Relaxed point defects in Ti2Al14AuPt3 (Amm2)

Each is one defect in a periodic cell, named by the atoms that it adds and removes. Nearby atoms may have rearranged, and its site needn't be the most stable one. Unless it was free, the lattice is the bulk crystal's, which may come from another functional.

One interstitial He atom (Al14AuHePt3Ti2), relaxed in r2SCAN with the lattice free:
21
Lattice="0 5.9478 0 5.903 0 0 0 -14.8695 -9.6011" pbc="T T T"
Al 1.472 -10.491 -7.762
Al 4.49 -10.491 -7.762
Al 1.472 -7.393 -7.762
Al 4.49 -7.393 -7.762
He 2.981 -8.942 -6.386
Pt 2.981 -5.968 -6.361
Au 0.03 -8.942 -6.303
Al 1.529 -7.408 -4.789
Al 4.433 -7.408 -4.789
Al 1.529 -4.529 -4.789
Al 4.433 -4.529 -4.789
Pt 2.981 -2.995 -3.314
Pt 0.03 -0.021 -3.294
Al 1.508 -1.511 -1.939
Al 4.454 -1.511 -1.939
Al 1.508 1.469 -1.939
Al 4.454 1.469 -1.939
Al 0.03 2.953 -0.063
Ti 2.981 2.953 -0.057
Ti 0.03 -0.021 -0.028
Al 2.981 -0.021 -0.017
